Relaxed structures: R-3m PtCoO2(0001) on R-3m Ba3As2O8(0001)

4 cells of PtCoO2(0001) on 1 of Ba3As2O8(0001), with [11-20] along [1-210]; the film is strained by +2.1% and +2.1% in the plane and −0.7% along its normal. The learned potential PET-MAD placed the film on the substrate, for up to three pairs of terminations. DFT then relaxed up to 6 Å on each side of the interface, with the rest of the substrate held and the rest of the film rigid, and the same atoms of each slab alone.

The interface (6 As, 9 Ba, 8 Co, 40 O and 8 Pt atoms), relaxed in r2SCAN+rVV10:
71
Lattice="5.7519 0 0 -2.8759 4.9813 0 0 0 44.8" pbc="T T F"
Ba -2.872 4.979 6.769
O 2.861 0.076 7.197
O 4.256 2.444 7.204
O 1.511 2.469 7.207
As 2.876 1.66 7.797
O 2.876 4.978 9.225
Ba 0.002 3.325 9.283
O 2.876 1.651 9.493
As 0 0 10.918
O 0 1.603 11.474
O -1.488 4.18 11.474
O 1.488 4.18 11.474
Ba 2.876 1.66 12.042
Ba 0 3.321 13.689
O 1.388 0.801 14.257
O 4.364 0.801 14.257
O 2.876 3.378 14.257
As 0 0 14.837
O 0 3.321 16.268
Ba 2.876 1.66 16.399
O 0 0 16.531
As 0 3.321 17.962
O -1.388 2.519 18.542
O 1.388 2.519 18.542
O 0 4.924 18.542
Ba 0 0 19.11
Ba 2.876 1.66 20.757
O -1.369 4.103 21.128
O 1.423 4.102 21.344
O 0.022 1.696 21.378
As -0.015 3.335 21.811
O -0.262 3.523 23.456
Ba -2.657 4.829 23.574
O 2.497 1.887 23.717
As 2.975 1.592 25.33
O 4.426 0.754 25.445
Ba 0.206 3.171 25.881
O 1.703 0.708 26.06
O 3.104 3.133 26.067
Pt 1.715 0.676 28.285
Pt 4.602 0.671 28.321
Pt 3.15 3.151 28.286
Pt 0.288 3.179 28.424
O 1.711 0.666 30.289
O 3.153 3.162 30.29
O 4.593 0.667 30.356
O 0.278 3.156 30.454
Co -1.162 2.326 31.309
Co 1.718 2.326 31.296
Co -2.598 4.818 31.271
Co 0.277 4.82 31.309
O 0.282 1.486 32.241
O 3.149 1.499 32.23
O -1.171 3.994 32.239
O 1.727 3.989 32.24
Pt 0.277 1.496 34.239
Pt 3.153 1.496 34.239
Pt -1.161 3.987 34.239
Pt 1.715 3.987 34.239
O 0.275 1.496 36.21
O 3.151 1.496 36.21
O -1.163 3.987 36.21
O 1.713 3.987 36.21
Co 1.714 0.668 37.183
Co 4.59 0.668 37.183
Co 0.276 3.159 37.183
Co 3.152 3.159 37.183
O -1.161 2.329 38.029
O 1.715 2.329 38.029
O -2.599 4.82 38.029
O 0.277 4.82 38.029

The strained slab of R-3m PtCoO2(0001) alone (8 Co, 16 O and 8 Pt atoms), relaxed in r2SCAN+rVV10:
32
Lattice="5.7519 0 0 -2.8759 4.9813 0 0 0 23.04" pbc="T T F"
Pt 1.698 0.666 6.685
Pt 4.574 0.666 6.685
Pt 0.26 3.157 6.685
Pt 3.136 3.157 6.685
O 1.702 0.664 8.706
O 4.578 0.664 8.707
O 0.264 3.154 8.706
O 3.14 3.154 8.706
Co -1.174 2.324 9.646
Co 1.702 2.324 9.646
Co -2.612 4.815 9.646
Co 0.264 4.815 9.646
O 0.264 1.494 10.593
O 3.14 1.493 10.593
O -1.174 3.984 10.593
O 1.702 3.984 10.593
Pt 0.263 1.495 12.593
Pt 3.139 1.495 12.593
Pt -1.175 3.985 12.593
Pt 1.701 3.985 12.593
O 0.262 1.494 14.564
O 3.138 1.494 14.564
O -1.176 3.985 14.564
O 1.7 3.985 14.564
Co 1.7 0.666 15.537
Co 4.576 0.666 15.537
Co 0.262 3.157 15.537
Co 3.138 3.157 15.537
O -1.175 2.328 16.383
O 1.701 2.328 16.383
O -2.613 4.818 16.383
O 0.263 4.818 16.383

The interface (6 As, 9 Ba, 8 Co, 40 O and 8 Pt atoms), relaxed in r2SCAN+rVV10:
71
Lattice="5.7519 0 0 -2.8759 4.9813 0 0 0 44.8" pbc="T T F"
Ba -2.872 4.979 6.614
O 2.861 0.076 7.042
O 4.256 2.444 7.05
O 1.511 2.469 7.052
As 2.876 1.66 7.642
Ba 0.002 3.325 9.129
O 2.876 4.978 9.071
O 2.876 1.651 9.338
As 0 0 10.764
O 0 1.603 11.32
O -1.488 4.18 11.32
O 1.488 4.18 11.32
Ba 2.876 1.66 11.888
Ba 0 3.321 13.535
O 1.388 0.801 14.103
O 4.364 0.801 14.103
O 2.876 3.378 14.103
As 0 0 14.683
O 0 3.321 16.113
Ba 2.876 1.66 16.245
O 0 0 16.377
As 0 3.321 17.808
O -1.388 2.519 18.388
O 1.388 2.519 18.388
O 0 4.924 18.388
Ba 0 0 18.956
Ba 2.876 1.66 20.602
O 0.001 1.725 21.168
O -1.383 4.12 21.176
O 1.383 4.119 21.17
As 0.001 3.32 21.747
O 2.89 1.649 23.162
Ba 5.745 0.008 23.369
O 0.01 3.313 23.433
As 2.879 1.66 24.862
O 1.496 0.871 25.42
O 4.252 0.863 25.432
O 2.881 3.253 25.416
Ba 0.002 3.322 26.037
O 0.005 1.671 28.407
O 2.881 1.659 28.433
O -1.423 4.145 28.407
O 1.433 4.145 28.407
Co 2.881 0.003 29.304
Co -1.436 2.488 29.304
Co 1.446 2.488 29.304
Co -2.871 4.98 29.281
O 1.436 0.826 30.263
O 4.325 0.826 30.263
O 0.005 3.32 30.269
O 2.881 3.328 30.263
Pt 1.441 0.829 32.241
Pt 4.321 0.828 32.241
Pt 0.005 3.32 32.244
Pt 2.881 3.323 32.241
O 1.442 0.83 34.242
O 4.318 0.83 34.242
O 0.004 3.32 34.242
O 2.88 3.32 34.242
Co 0.004 1.659 35.182
Co 2.88 1.659 35.182
Co -1.434 4.15 35.182
Co 1.442 4.15 35.182
O -1.434 2.49 36.099
O 1.442 2.49 36.099
O -2.872 4.98 36.099
O 0.004 4.98 36.099
Pt 2.866 0.01 38.172
Pt 5.742 0.01 38.172
Pt 1.428 2.5 38.172
Pt 4.304 2.5 38.172

The strained slab of R-3m PtCoO2(0001) alone (8 Co, 16 O and 8 Pt atoms), relaxed in r2SCAN+rVV10:
32
Lattice="5.7519 0 0 -2.8759 4.9813 0 0 0 23.04" pbc="T T F"
O 0.005 1.661 6.641
O 2.881 1.662 6.641
O -1.432 4.152 6.641
O 1.444 4.152 6.641
Co 0.007 0.001 7.501
Co 2.883 0.001 7.501
Co -1.432 2.491 7.501
Co 1.444 2.491 7.501
O 1.444 0.831 8.476
O 4.32 0.831 8.476
O 0.006 3.322 8.476
O 2.881 3.322 8.476
Pt 1.443 0.831 10.453
Pt 4.319 0.831 10.453
Pt 0.005 3.322 10.453
Pt 2.881 3.322 10.453
O 1.443 0.831 12.453
O 4.319 0.831 12.453
O 0.005 3.321 12.453
O 2.881 3.321 12.453
Co 0.005 1.66 13.393
Co 2.881 1.66 13.393
Co -1.433 4.151 13.393
Co 1.443 4.151 13.393
O 0.005 0 14.31
O 2.881 0 14.31
O -1.433 2.491 14.31
O 1.443 2.491 14.31
Pt 2.866 0.011 16.382
Pt 5.742 0.011 16.382
Pt 1.428 2.501 16.382
Pt 4.304 2.501 16.382
